Relaxed point defects in MgCdSe2 (P-4m2)

Each is one defect in a periodic cell, named by the atoms that it adds and removes. Nearby atoms may have rearranged, and its site needn't be the most stable one. Unless it was free, the lattice is the bulk crystal's, which may come from another functional.

One Se vacancy (Cd12Mg12Se23, charge +2), relaxed in r2SCAN+rVV10:
47
Lattice="-4.2628 -8.5257 -5.9816 4.2628 -8.5257 5.9816 -8.5257 4.2628 5.9816" pbc="T T T"
Cd -6.897 -6.391 -2.639
Se -2.168 -12.814 -1.463
Se -6.386 -8.582 -1.42
Se -2.122 -8.611 -1.395
Se -6.39 -4.208 -1.393
Se -2.116 -4.181 -1.381
Mg -4.279 -12.74 -0.013
Mg -4.265 -8.5 0.017
Mg -4.258 -4.294 0.03
Mg 0.011 -8.534 0.067
Mg -8.511 -4.267 0.068
Mg 0.036 -4.257 0.053
Se -4.281 -10.638 1.401
Se -8.486 -6.43 1.407
Se -4.229 -6.4 1.427
Se -0.022 -6.392 1.422
Se -4.289 -2.155 1.412
Se -8.531 -2.103 1.411
Se -0.039 -10.66 1.493
Se -0.017 -2.125 1.469
Cd -6.421 -10.659 2.924
Cd -10.622 -6.419 2.922
Cd -2.222 -10.611 3.002
Cd -6.345 -6.393 2.971
Cd -2.122 -6.398 3.018
Cd -2.198 -2.182 2.978
Cd -6.377 -2.138 3.007
Cd -10.148 -2.131 3.395
Se -6.307 -12.78 4.514
Se -6.354 -8.56 4.538
Se 2.106 -8.5 4.537
Se -6.398 0.02 4.545
Se -2.132 -8.521 4.579
Se -6.437 -4.281 4.555
Se -2.135 -4.268 4.561
Mg -8.526 -8.041 5.612
Mg -8.493 3.779 5.587
Mg -4.282 -4.266 5.936
Mg -0.007 -8.577 5.981
Mg -4.248 -8.478 5.996
Mg -4.275 -0.045 5.984
Se 0.028 -6.393 7.327
Se -4.259 -6.363 7.4
Se -4.277 -2.162 7.38
Cd -6.381 -6.372 8.926
Cd -2.106 -6.413 8.906
Cd -6.393 -2.139 8.904

One Se vacancy (Cd12Mg12Se23, charge -2), relaxed in r2SCAN+rVV10:
47
Lattice="-4.2628 -8.5257 -5.9816 4.2628 -8.5257 5.9816 -8.5257 4.2628 5.9816" pbc="T T T"
Mg -4.454 -8.386 -5.647
Cd -5.883 -6.821 -3.717
Cd -2.055 -10.624 -2.805
Se -2.185 -8.281 -1.61
Se -6.347 -4.525 -1.639
Se -6.403 -8.487 -1.43
Se -2.127 -4.292 -1.408
Se -1.982 -12.829 -1.244
Mg -4.238 -8.509 -0.075
Mg -0.113 -8.45 -0.097
Mg -8.43 -4.315 -0.1
Mg -4.307 -4.254 -0.084
Mg -8.503 -8.538 -0.006
Mg -0.025 -4.231 0.019
Mg -4.235 -12.819 0.056
Mg 0.211 -12.938 0.321
Se -4.261 -10.632 1.428
Se -0.061 -10.58 1.381
Se -8.536 -6.414 1.435
Se -4.258 -6.38 1.416
Se -8.472 -2.233 1.394
Se -4.235 -2.131 1.413
Se 0.022 -6.376 1.454
Se 0.087 -2.163 1.531
Cd -11.137 -1.658 2.276
Cd -6.389 -10.693 3.029
Cd 2.04 -10.686 3.022
Cd -6.391 -6.399 2.981
Cd -2.136 -6.416 2.997
Cd -6.389 -2.128 2.968
Cd -2.106 -2.105 3.029
Cd -2.128 -10.762 3.052
Cd 2.15 -6.369 3.056
Se -2.117 -8.559 4.565
Se -6.374 -8.524 4.556
Se 2.127 -8.529 4.582
Se -6.403 -4.263 4.577
Se -2.118 -4.281 4.583
Se -6.404 0.001 4.578
Se -6.526 -12.725 4.743
Mg -4.249 -8.609 6.017
Mg 0.003 -8.451 6.049
Mg -4.268 -4.313 6.01
Se -4.314 -6.445 7.436
Se -4.262 -2.155 7.416
Se -0.075 -6.357 7.515
Cd -2.21 -6.306 9.066

One Se vacancy (Cd12Mg12Se23, charge -1, atomic moments summing to 0.4 μB), relaxed in r2SCAN+rVV10:
47
Lattice="-4.2628 -8.5257 -5.9816 4.2628 -8.5257 5.9816 -8.5257 4.2628 5.9816" pbc="T T T"
Mg -4.358 -8.408 -5.718
Cd -5.814 -6.588 -3.527
Cd -2.678 -6.204 -3.507
Cd -2.089 -10.648 -2.884
Se -2.189 -8.342 -1.59
Se -6.355 -4.478 -1.598
Se -6.367 -8.462 -1.506
Se -2.162 -4.319 -1.481
Se -2.005 -12.814 -1.281
Mg -8.485 -8.505 -0.058
Mg -4.253 -8.531 -0.06
Mg -0.094 -8.486 -0.077
Mg -8.458 -4.289 -0.071
Mg -4.297 -4.278 -0.059
Mg -0.042 -4.255 -0.034
Mg -4.232 -12.823 0.05
Mg 0.122 -12.91 0.269
Se -4.256 -10.644 1.435
Se -0.012 -10.613 1.429
Se -8.531 -6.406 1.424
Se -4.278 -6.409 1.429
Se 0.007 -6.384 1.435
Se -8.595 -2.195 1.42
Se -4.282 -2.155 1.417
Se 0.032 -2.154 1.48
Cd -6.393 -10.673 3.016
Cd 2.12 -10.637 3.05
Cd -6.411 -6.417 3.013
Cd -2.143 -6.414 2.994
Cd -6.459 -2.139 2.96
Cd -2.145 -2.132 3.016
Cd -2.124 -10.728 3.051
Se -6.404 -8.547 4.614
Se -2.122 -8.547 4.583
Se 2.156 -8.481 4.62
Se -6.411 -4.266 4.573
Se -2.11 -4.283 4.584
Se -6.403 0 4.554
Se -6.494 -12.736 4.694
Mg -4.25 -8.568 6.032
Mg 0.002 -8.483 6.047
Mg -4.265 -4.275 5.997
Se -4.261 -6.398 7.439
Se -4.25 -2.11 7.39
Se 0.059 -6.379 7.505
Cd -2.116 -6.33 9.026
Cd -6.373 -2.094 8.996

One Mg vacancy (Cd12Mg11Se24, charge -2), relaxed in r2SCAN+rVV10:
47
Lattice="-4.2628 -8.5257 -5.9816 4.2628 -8.5257 5.9816 -8.5257 4.2628 5.9816" pbc="T T T"
Cd -2.252 -10.684 -3.063
Cd -6.287 -6.386 -3.085
Cd -2.255 -6.369 -3.064
Se -2.135 -8.526 -1.451
Se -2.118 -12.784 -1.433
Se -6.403 -8.521 -1.445
Se -6.398 -4.278 -1.426
Se -2.122 -4.271 -1.428
Mg -8.597 -4.265 -0.066
Mg -4.267 -8.527 -0.031
Mg -0.022 -8.526 -0.013
Mg -4.253 -4.244 -0.012
Mg 0.003 -12.859 0.052
Mg 0.001 -4.194 0.057
Se 0 -15.038 1.304
Se -0.002 -2.016 1.31
Se -4.277 -10.656 1.416
Se 0.015 -10.659 1.415
Se -8.538 -6.388 1.421
Se -4.265 -6.393 1.421
Se 0.015 -6.395 1.42
Se -8.539 -2.144 1.424
Se -4.26 -2.129 1.434
Cd -2.014 -2.134 2.914
Cd -2.126 -10.673 2.976
Cd -6.42 -6.408 2.988
Cd -2.116 -6.397 2.99
Cd -6.405 -2.109 2.98
Cd -6.392 -10.778 3.064
Cd 2.12 -10.552 3.077
Cd 2.123 -6.508 3.08
Se -6.39 -8.534 4.552
Se -2.13 -8.535 4.564
Se -6.391 -4.26 4.559
Se -2.133 -4.254 4.56
Se -6.399 0.007 4.558
Se -6.516 -12.791 4.668
Se 2.248 -8.531 4.675
Mg 0.073 -8.527 5.935
Mg -4.271 -8.526 6.001
Mg -4.26 -4.263 6.011
Mg 0.021 -4.285 5.98
Mg -4.262 -0.002 5.98
Se -4.266 -6.398 7.426
Se -0.012 -6.406 7.413
Se -4.267 -2.125 7.424
Cd -2.114 -6.281 9.043

One Mg vacancy (Cd12Mg11Se24, charge -1, atomic moments summing to 0.7 μB), relaxed in r2SCAN+rVV10:
47
Lattice="-4.2628 -8.5257 -5.9816 4.2628 -8.5257 5.9816 -8.5257 4.2628 5.9816" pbc="T T T"
Cd -2.219 -10.666 -3.058
Cd -6.346 -6.416 -3.059
Cd -2.192 -6.403 -3.049
Se -2.133 -12.794 -1.453
Se -2.137 -4.26 -1.454
Se -6.41 -8.529 -1.429
Se -2.132 -8.533 -1.433
Se -6.397 -4.283 -1.446
Mg -8.59 -4.272 -0.068
Mg -4.273 -8.531 -0.013
Mg -0.007 -8.53 -0.009
Mg -4.263 -4.254 -0.011
Mg -0.003 -4.204 0.008
Se -0.011 -2.022 1.334
Se -0.001 -15.01 1.35
Se -4.281 -10.662 1.423
Se 0.021 -10.68 1.418
Se -8.535 -6.387 1.421
Se -4.265 -6.393 1.417
Se 0.017 -6.383 1.418
Se -8.524 -2.144 1.415
Se -4.264 -2.13 1.421
Cd -2.056 -2.124 2.931
Cd -2.129 -10.665 2.97
Cd -6.412 -6.402 2.984
Cd -2.12 -6.398 2.983
Cd -6.396 -2.112 2.981
Cd -6.389 -10.79 3.063
Cd 2.131 -10.528 3.063
Cd 2.127 -6.522 3.063
Se -6.375 -8.541 4.542
Se -2.128 -4.253 4.545
Se -2.127 -8.533 4.557
Se -6.387 -4.259 4.557
Se -6.393 0.019 4.554
Se -6.545 -12.784 4.713
Se 2.266 -8.523 4.713
Mg 0.06 -8.524 5.936
Mg -8.517 -8.581 5.965
Mg -4.261 -8.518 5.998
Mg -4.253 -4.257 5.998
Mg 0.012 -4.276 5.977
Mg -4.268 -0.01 5.997
Se -4.261 -6.388 7.429
Se -0.027 -6.398 7.414
Se -4.263 -2.136 7.432
Cd -2.127 -6.268 9.047

One interstitial Se atom (Cd12Mg12Se25, charge -2), loosely relaxed in r2SCAN+rVV10:
49
Lattice="-4.2628 -8.5257 -5.9816 4.2628 -8.5257 5.9816 -8.5257 4.2628 5.9816" pbc="T T T"
Cd -6.798 -6.348 -2.687
Se -2.106 -4.246 -1.481
Se -2.043 -12.821 -1.368
Se -2.118 -8.491 -1.429
Se -6.454 -8.575 -1.27
Se -6.562 -4.129 -1.28
Mg -4.264 -4.194 -0.11
Mg -4.204 -12.821 0.035
Mg -4.24 -8.515 0.021
Mg -0.022 -4.231 0.026
Mg -8.849 -3.966 -0.022
Mg -8.519 -8.49 0.208
Se -4.178 -6.297 1.312
Se -8.623 -6.184 1.313
Se -4.278 -10.668 1.428
Se 0.037 -10.733 1.363
Se -4.084 -2.133 1.411
Se 0.099 -2.045 1.404
Se -0.028 -6.398 1.45
Se -8.121 -2.083 1.745
Se -0.46 -14.902 1.807
Cd -6.41 -5.988 2.708
Cd -10.66 -2.116 2.829
Cd -2.091 -10.702 2.922
Cd -2.167 -6.434 3.042
Cd 2.115 -6.411 3.02
Cd -1.98 -2.073 3.006
Cd -6.399 -10.697 3.132
Cd -10.595 -6.418 3.054
Cd -6.035 -2.122 3.193
Se -6.442 -8.12 4.108
Se -6.466 -13.232 4.179
Se -2.195 -8.597 4.557
Se 2.221 -8.537 4.581
Se -2.069 -4.252 4.562
Se -6.297 -4.239 4.685
Se -6.334 -0.04 4.735
Mg -4.529 -8.807 5.85
Mg 0.022 -8.582 5.902
Mg -8.323 -12.559 5.995
Se -6.455 -10.645 5.965
Mg -8.298 -8.742 5.974
Mg -8.508 -4.28 5.98
Mg -4.165 -4.322 6.059
Se -4.381 -6.595 7.203
Se -0.081 -6.493 7.326
Se -4.259 -2.178 7.47
Cd -2.287 -6.826 8.737
Cd -6.352 -6.357 8.933

One interstitial Se atom (Cd12Mg12Se25, charge -1, atomic moments summing to 0.7 μB), loosely relaxed in r2SCAN+rVV10:
49
Lattice="-4.2628 -8.5257 -5.9816 4.2628 -8.5257 5.9816 -8.5257 4.2628 5.9816" pbc="T T T"
Cd -2.149 -6.372 -3.005
Cd -6.791 -6.339 -2.57
Se -2.051 -12.814 -1.4
Se -2.101 -8.519 -1.406
Se -2.103 -4.21 -1.444
Se -6.434 -8.596 -1.267
Se -6.557 -4.104 -1.244
Mg -4.259 -4.183 -0.076
Mg -4.189 -12.806 0.023
Mg -4.224 -8.525 0.03
Mg -0.001 -4.229 0.025
Mg -8.866 -4.015 0.012
Mg -8.543 -8.511 0.155
Se -4.141 -6.309 1.305
Se -8.595 -6.232 1.324
Se -4.247 -10.671 1.43
Se 0.051 -10.716 1.38
Se -0.001 -6.396 1.43
Se -4.137 -2.121 1.435
Se 0.086 -2.059 1.413
Se -8.267 -2.082 1.685
Se -0.41 -14.893 1.86
Cd -6.359 -6.076 2.694
Cd -2.076 -10.685 2.944
Cd -6.406 -10.694 3.047
Cd -10.594 -6.407 3.036
Cd -2.125 -6.436 3.035
Cd 2.13 -6.412 3.004
Cd -2.012 -2.094 2.999
Cd -6.15 -2.123 3.139
Se -6.387 -8.213 4.145
Se -6.405 -13.153 4.184
Se -2.181 -8.581 4.576
Se 2.198 -8.543 4.556
Se -6.315 -4.27 4.62
Se -2.051 -4.261 4.557
Se -6.351 -0.004 4.66
Mg -4.499 -8.745 5.877
Mg 0.027 -8.585 5.912
Mg -8.414 -12.659 5.966
Se -6.76 -10.677 6.031
Mg -8.377 -8.652 5.954
Mg -8.484 -4.279 5.983
Mg -4.175 -4.318 5.995
Se -4.32 -6.552 7.227
Se 0.062 -6.476 7.33
Se -4.27 -2.188 7.425
Cd -2.165 -6.746 8.69
Cd -6.321 -6.369 8.92

One interstitial Mg atom (Cd12Mg13Se24, charge +2), relaxed in r2SCAN+rVV10:
49
Lattice="-4.2628 -8.5257 -5.9816 4.2628 -8.5257 5.9816 -8.5257 4.2628 5.9816" pbc="T T T"
Mg -4.231 -8.533 -3.006
Cd -6.543 -6.24 -2.998
Se -6.27 -8.534 -1.488
Se -2.189 -8.528 -1.488
Se -2.099 -12.871 -1.424
Se -6.369 -4.235 -1.387
Se -2.107 -4.165 -1.386
Mg -4.237 -12.783 -0.019
Mg -8.518 -4.254 -0.003
Mg -4.245 -4.271 0.02
Mg -4.231 -8.526 0.211
Se -4.228 -10.704 1.446
Se -0.028 -10.679 1.383
Se -8.424 -6.412 1.369
Se -0.008 -6.374 1.369
Se -8.481 -2.123 1.398
Se -4.291 -2.116 1.39
Se 0.02 -15.009 1.472
Se -4.233 -6.36 1.471
Se 0.039 -2.041 1.459
Cd -6.386 -10.664 2.962
Cd -2.106 -10.649 3.011
Cd -10.447 -6.563 2.978
Cd -6.359 -6.416 3.039
Cd -2.082 -6.423 3.001
Cd -2.261 -2.304 2.967
Cd -6.387 -2.124 3.006
Cd -10.485 -1.943 3.011
Se -6.332 -12.804 4.503
Se 2.113 -8.511 4.476
Se -6.408 -4.259 4.546
Se -6.352 0.031 4.539
Se -6.384 -8.568 4.562
Se -2.109 -8.532 4.554
Se -2.112 -4.307 4.578
Mg 0.023 -8.527 5.939
Mg -8.47 0.004 5.943
Mg -8.495 -8.53 5.956
Mg -4.239 -8.519 5.954
Mg -8.488 -4.269 5.994
Mg -4.272 -4.28 5.958
Mg -4.243 -0.015 5.954
Se -0.017 -6.402 7.348
Se -4.217 -2.131 7.343
Se -4.268 -6.401 7.37
Cd -6.402 -6.37 8.892
Cd -2.146 -6.396 8.911
Cd -6.367 -2.144 8.863
Mg -4.246 -4.255 11.721

Se in place of one Mg atom (Cd12Mg11Se25, charge +2), relaxed in r2SCAN+rVV10:
48
Lattice="-4.2628 -8.5257 -5.9816 4.2628 -8.5257 5.9816 -8.5257 4.2628 5.9816" pbc="T T T"
Cd -6.488 -6.416 -2.916
Se -2.152 -12.789 -1.416
Se -6.378 -8.538 -1.405
Se -2.134 -8.534 -1.389
Se -6.429 -4.26 -1.43
Se -2.169 -4.27 -1.427
Mg -4.286 -12.76 0
Mg -4.262 -8.538 0.036
Se -12.777 -4.265 0.003
Mg -4.302 -4.292 0.004
Mg -8.495 -4.266 0.072
Se -0.007 -10.666 1.439
Se -8.524 -6.413 1.419
Se -4.275 -6.404 1.424
Se -0.006 -6.382 1.43
Se -8.524 -2.11 1.405
Se -4.272 -2.141 1.394
Se -0.007 -14.908 1.472
Se -4.263 -10.67 1.453
Se -0.001 -2.142 1.455
Cd -6.421 -10.534 2.928
Cd -2.134 -10.643 3.007
Cd -10.56 -6.374 3.047
Cd -6.387 -6.385 2.996
Cd -2.153 -6.398 2.975
Cd -10.555 -2.164 3.047
Cd -6.394 -2.149 2.982
Cd -2.244 -2.121 3.037
Se -6.42 -12.792 4.513
Se -2.067 -8.513 4.549
Se 2.172 -8.525 4.501
Se -2.114 -4.265 4.529
Se -6.376 -8.516 4.576
Se -6.404 -4.26 4.551
Se -6.389 -0.012 4.555
Mg -8.522 -8.473 5.922
Mg -4.212 -8.52 5.947
Mg -4.257 -4.259 5.926
Mg -8.537 -0.053 5.905
Mg -0.01 -8.513 6.044
Mg -8.506 -4.263 5.995
Mg -4.258 -0.004 5.97
Se -4.255 -6.381 7.357
Se 0.001 -6.362 7.406
Se -4.259 -2.144 7.367
Cd -6.365 -6.506 8.887
Cd -2.161 -6.506 8.904
Cd -6.372 -2.023 8.888

Se in place of one Mg atom (Cd12Mg11Se25, charge -2), relaxed in r2SCAN+rVV10:
48
Lattice="-4.2628 -8.5257 -5.9816 4.2628 -8.5257 5.9816 -8.5257 4.2628 5.9816" pbc="T T T"
Cd -2.226 -10.807 -3.032
Cd -6.893 -6.519 -2.763
Se -2.125 -8.591 -1.502
Se -2.032 -4.323 -1.458
Se -2.078 -12.905 -1.418
Se -6.473 -8.706 -1.396
Se -6.546 -4.215 -1.313
Mg -4.24 -4.316 -0.164
Mg -4.26 -8.562 -0.097
Mg -8.689 -4.201 0.048
Mg 0.022 -4.225 0.057
Se -4.247 -10.706 1.327
Se 0.029 -10.665 1.273
Se -4.236 -6.424 1.316
Se -4.209 -2.22 1.349
Se 0.047 -2.067 1.326
Se -8.552 -6.397 1.41
Se 0.052 -6.426 1.396
Se -8.414 -2.065 1.433
Se -0.426 -14.095 2.295
Cd -2.083 -10.784 2.872
Cd -2.105 -6.461 2.917
Cd -6.369 -6.362 2.889
Cd -2.011 -2.256 2.85
Cd -10.648 -2.224 2.864
Cd -6.344 -10.729 2.977
Cd 2.033 -10.64 3.02
Cd -6.281 -2.112 2.955
Cd 2.123 -6.613 3.09
Se -6.33 -8.489 4.427
Se -6.43 -12.816 4.511
Se -2.11 -8.613 4.452
Se -6.359 -4.258 4.503
Se -2.12 -4.339 4.52
Se -6.378 -0.019 4.56
Se 2.247 -8.649 4.651
Mg 0.056 -8.629 5.859
Mg -4.236 -8.537 5.898
Mg 0.038 -4.355 5.945
Mg -8.52 -4.254 5.906
Mg -8.419 -8.742 5.962
Mg -4.247 -4.289 5.967
Mg -4.301 -0.055 6.047
Se -7.891 -11.278 6.55
Se -0.185 -6.509 7.329
Se -4.354 -6.434 7.347
Se -4.281 -2.192 7.433
Cd -2.282 -6.398 8.979

Se in place of one Mg atom (Cd12Mg11Se25, charge +1, atomic moments summing to 0.6 μB), relaxed in r2SCAN+rVV10:
48
Lattice="-4.2628 -8.5257 -5.9816 4.2628 -8.5257 5.9816 -8.5257 4.2628 5.9816" pbc="T T T"
Cd -6.499 -6.4 -2.947
Se -2.157 -12.809 -1.419
Se -6.387 -8.534 -1.423
Se -2.139 -8.528 -1.433
Se -6.389 -4.251 -1.436
Se -2.144 -4.237 -1.433
Mg -4.256 -8.533 0.004
Mg -0.007 -8.523 -0.004
Mg -8.464 -4.268 0.043
Mg -4.263 -4.279 -0.005
Se -12.324 -4.267 0.277
Se -4.277 -10.658 1.433
Se -0.019 -10.643 1.43
Se -8.531 -6.409 1.414
Se -4.275 -6.402 1.41
Se -0.011 -6.396 1.422
Se -8.545 -2.127 1.411
Se -4.287 -2.128 1.383
Se -0.024 -14.796 1.495
Se 0.003 -2.254 1.481
Cd -6.451 -10.558 2.909
Cd -2.144 -10.629 2.996
Cd 2.111 -10.624 2.993
Cd -10.601 -6.415 3.034
Cd -6.391 -6.393 2.982
Cd -2.15 -6.399 2.973
Cd 2.115 -6.411 2.99
Cd -6.401 -2.162 2.966
Cd -10.619 -2.115 3.03
Cd -2.234 -2.122 3.001
Se -6.301 -12.809 4.455
Se -6.41 -4.27 4.545
Se -2.134 -4.259 4.531
Se -6.383 -0.021 4.536
Se -6.4 -8.527 4.555
Se -2.125 -8.509 4.56
Se 2.162 -8.516 4.573
Mg -8.541 -8.45 5.924
Mg -4.268 -4.264 5.944
Mg -8.527 -0.076 5.9
Mg -4.26 -8.53 5.964
Mg 0.012 -8.511 5.97
Mg -0.025 -4.24 5.973
Mg -4.261 -0.005 5.97
Se -4.318 -6.391 7.364
Se -0.027 -6.374 7.389
Se -4.307 -2.14 7.371
Cd -2.197 -6.517 8.871

Se in place of one Mg atom (Cd12Mg11Se25, charge -1, atomic moments summing to 0.6 μB), loosely relaxed in r2SCAN+rVV10:
48
Lattice="-4.2628 -8.5257 -5.9816 4.2628 -8.5257 5.9816 -8.5257 4.2628 5.9816" pbc="T T T"
Cd -2.25 -10.736 -3.075
Cd -6.655 -6.471 -2.773
Cd -2.036 -6.379 -2.809
Se -2.137 -12.837 -1.46
Se -6.431 -8.663 -1.381
Se -2.115 -8.604 -1.446
Se -6.451 -4.235 -1.347
Se -2.097 -4.203 -1.343
Mg -4.248 -8.543 -0.042
Mg -8.63 -4.274 0.001
Mg -4.266 -4.263 0.005
Mg 0.02 -4.209 0.107
Se 0.026 -10.71 1.304
Se -0.012 -2.037 1.338
Se -4.208 -10.683 1.355
Se -8.559 -6.422 1.402
Se -4.24 -6.418 1.388
Se 0.005 -6.429 1.401
Se -8.592 -2.137 1.425
Se -4.273 -2.157 1.452
Se -0.108 -14.357 2.005
Cd -6.349 -10.701 2.91
Cd -2.065 -10.73 2.915
Cd -6.401 -6.386 2.919
Cd -2.034 -2.242 2.913
Cd 2.088 -10.663 2.959
Cd -2.11 -6.457 2.983
Cd 2.104 -6.519 3.041
Cd -6.426 -2.141 2.968
Se -6.354 -12.836 4.411
Se -6.331 -8.531 4.448
Se -2.092 -8.608 4.528
Se -6.393 -4.28 4.522
Se 2.201 -8.612 4.572
Se -2.129 -4.329 4.563
Se -6.423 -0.035 4.56
Mg -8.476 -8.684 5.842
Mg -4.248 -8.569 5.92
Mg 0.072 -8.6 5.933
Se -8.256 -11.527 6.034
Mg -8.517 -4.286 5.961
Mg -4.27 -4.291 5.966
Mg 0.024 -4.315 5.964
Mg -4.305 -0.056 6.002
Se -4.303 -6.452 7.341
Se -0.02 -6.465 7.373
Se -4.292 -2.181 7.41
Cd -2.191 -6.471 8.918

Mg in place of one Se atom (Cd12Mg13Se23, charge +2), relaxed in r2SCAN+rVV10:
48
Lattice="-4.2628 -8.5257 -5.9816 4.2628 -8.5257 5.9816 -8.5257 4.2628 5.9816" pbc="T T T"
Cd -5.609 -6.397 -3.244
Se -6.322 -8.388 -1.54
Se -6.334 -4.422 -1.513
Se -2.15 -12.814 -1.361
Se -2.157 -8.592 -1.359
Se -2.132 -4.227 -1.378
Mg -8.452 -8.475 -0.105
Mg 0.025 -12.573 0.05
Mg -4.332 -8.532 0.04
Mg 0.004 -8.527 0.048
Mg -8.439 -4.354 -0.038
Mg -4.31 -4.288 0.031
Mg -2.074 -14.908 0.09
Se -8.478 -6.438 1.442
Se -4.281 -6.41 1.446
Se -0.043 -6.38 1.428
Se -8.551 -2.184 1.382
Se -4.273 -2.158 1.43
Se -4.278 -10.643 1.471
Se -0.016 -2.175 1.507
Se -0.025 -10.589 1.566
Cd -10.607 -6.314 2.913
Cd -6.414 -10.639 3.009
Cd -6.369 -6.411 3.048
Cd -2.17 -6.399 3.007
Cd -6.406 -2.157 2.976
Cd -2.202 -10.725 3.099
Cd -2.188 -2.074 3.051
Cd -10.326 -2.159 3.255
Se -2.189 -4.249 4.531
Se -6.378 -0.014 4.54
Se -6.372 -12.759 4.604
Se -6.433 -8.551 4.638
Se -2.203 -8.536 4.558
Se 2.142 -8.464 4.603
Se -6.438 -4.263 4.575
Mg -0.153 -8.581 6.02
Mg -4.283 -8.513 6.026
Mg -4.296 -4.234 5.959
Mg -0.173 -4.203 6.035
Mg -8.479 0.009 5.995
Mg -8.455 4.104 6.013
Se -4.204 -2.078 7.34
Se -4.222 -6.353 7.414
Se 0.046 -6.394 7.42
Cd -6.359 -2.1 8.776
Cd -6.333 -6.465 8.924
Cd -2.148 -6.379 9.039

Mg in place of one Se atom (Cd12Mg13Se23, charge +4), relaxed in r2SCAN+rVV10:
48
Lattice="-4.2628 -8.5257 -5.9816 4.2628 -8.5257 5.9816 -8.5257 4.2628 5.9816" pbc="T T T"
Cd -6.992 -6.557 -2.662
Se -2.212 -12.822 -1.542
Se -6.287 -4.285 -1.477
Se -2.216 -4.271 -1.528
Se -2.094 -8.728 -1.418
Se -6.389 -8.649 -1.39
Mg -4.242 -8.554 -0.029
Mg -8.559 -4.35 0.066
Mg -4.23 -4.366 0.253
Se -4.335 -10.692 1.335
Se -8.474 -6.498 1.375
Se -0.064 -6.414 1.382
Se -8.452 -2.18 1.358
Se -4.271 -2.183 1.449
Se -0.076 -2.13 1.364
Se -0.049 -10.743 1.482
Se -4.194 -6.526 1.457
Cd -10.683 -6.474 2.793
Cd -6.474 -10.717 2.865
Cd -6.335 -6.517 2.938
Cd -2.427 -10.483 2.995
Cd -6.357 -2.236 3.038
Cd -2.162 -2.217 2.989
Mg -0.011 -12.641 3.059
Cd -2.101 -6.431 3.052
Cd -10.024 -2.316 3.343
Se -6.251 -12.841 4.434
Se -6.36 -8.665 4.523
Se 2.121 -8.467 4.536
Se -6.446 -4.408 4.532
Se -2.127 -4.302 4.541
Se -6.423 -0.046 4.504
Se -2.106 -8.543 4.618
Mg -8.547 -7.888 5.316
Mg -4.275 -4.314 5.883
Mg -0.014 -4.269 5.925
Mg 0.027 -8.639 5.992
Mg -4.267 -8.548 5.965
Mg -8.499 -4.239 5.99
Mg -4.31 -0.117 5.962
Mg -8.454 -0.022 6.017
Se -4.203 -6.423 7.325
Se 0.03 -6.435 7.279
Se -4.315 -2.234 7.334
Cd -6.414 -2.139 8.846
Cd -2.089 -6.489 8.871
Cd -6.211 -6.188 8.873
Mg -4.176 -4.695 11.521

Mg in place of one Se atom (Cd12Mg13Se23, charge -2), relaxed in r2SCAN+rVV10:
48
Lattice="-4.2628 -8.5257 -5.9816 4.2628 -8.5257 5.9816 -8.5257 4.2628 5.9816" pbc="T T T"
Cd -2.649 -6.356 -3.309
Cd -5.509 -6.4 -2.989
Cd -2.184 -10.6 -2.853
Se -2.082 -8.441 -1.37
Se -2.049 -4.307 -1.356
Se -2.109 -12.839 -1.323
Se -6.394 -8.493 -1.291
Se -6.357 -4.282 -1.318
Mg -4.219 -8.541 0.017
Mg -4.196 -4.203 0.011
Mg -0.001 -8.645 0.063
Mg -8.495 -8.509 0.095
Mg -8.455 -4.211 0.089
Mg 0.03 -4.127 0.078
Mg -2.147 -14.966 0.384
Se 0.035 -10.922 1.336
Se -4.281 -10.709 1.391
Se -4.266 -6.367 1.406
Se 0.032 -6.39 1.412
Se -4.27 -2.071 1.445
Se 0.081 -1.87 1.383
Se -8.562 -6.375 1.514
Se -8.551 -2.092 1.52
Cd -2.104 -10.889 2.893
Cd -2.127 -6.386 2.947
Cd -2.076 -1.879 2.913
Cd 2.062 -10.747 3.039
Cd 2.133 -6.428 3.008
Cd -6.376 -6.345 3
Cd -6.423 -2.112 3.012
Cd -6.358 -10.656 3.053
Se -2.23 -8.634 4.341
Se -2.253 -4.148 4.363
Se -6.325 -8.483 4.537
Se -6.272 -12.823 4.554
Se 2.161 -8.544 4.636
Se -6.394 -4.243 4.612
Se -6.355 0.004 4.633
Mg -0.173 -8.651 5.798
Mg -0.183 -4.186 5.81
Mg -4.215 -8.568 5.987
Mg -4.243 -4.277 5.991
Mg -8.177 -12.185 6.217
Mg -8.19 -9.161 6.225
Se -0.346 -6.422 7.046
Se -4.289 -6.408 7.426
Se -4.243 -2.162 7.45
Cd -2.149 -6.426 9.014

Mg in place of one Se atom (Cd12Mg13Se23, charge -4), relaxed in r2SCAN+rVV10:
48
Lattice="-4.2628 -8.5257 -5.9816 4.2628 -8.5257 5.9816 -8.5257 4.2628 5.9816" pbc="T T T"
Cd -2.192 -10.537 -2.788
Cd -5.328 -6.387 -2.681
Se -2.211 -8.276 -1.492
Se -2.178 -4.529 -1.514
Se -2.015 -12.792 -1.289
Se -6.439 -8.564 -1.19
Se -6.428 -4.21 -1.191
Mg -0.129 -8.416 -0.088
Mg -0.115 -4.37 -0.084
Mg -4.242 -12.804 0.042
Mg -4.195 -8.557 0.038
Mg -4.163 -4.183 -0.013
Mg -8.635 -4.135 0.071
Mg -12.425 -4.475 0.193
Mg -1.463 -14.975 0.508
Se -8.635 -6.329 1.446
Se -4.202 -6.341 1.416
Se -4.252 -10.686 1.497
Se -0.023 -10.407 1.463
Se 0.022 -6.396 1.503
Se 0.022 -2.396 1.493
Cd -11.722 -2.142 1.49
Se -8.836 -2.057 1.515
Se -4.204 -2.104 1.492
Cd -6.541 -2.088 2.821
Cd -6.402 -6.244 2.854
Cd -2.094 -10.767 3.068
Cd 2.077 -10.829 3.108
Cd -6.444 -10.655 3.06
Cd -2.126 -6.397 3.056
Cd 2.133 -6.427 3.09
Cd -2.064 -2.017 3.073
Se -6.293 -12.948 4.358
Se -6.317 -8.372 4.39
Se -6.444 -4.186 4.532
Se -2.131 -8.549 4.609
Se -2.14 -4.247 4.622
Se -6.433 -0.029 4.558
Se 2.283 -8.583 4.664
Mg -4.319 -8.56 5.999
Mg 0.049 -8.568 5.962
Mg -4.328 -4.276 5.983
Mg -4.354 0.03 6.053
Mg -8.224 -8.352 6.186
Se -4.33 -6.404 7.391
Se 0.251 -6.449 7.37
Se -4.311 -2.151 7.432
Cd -2.035 -6.552 8.761
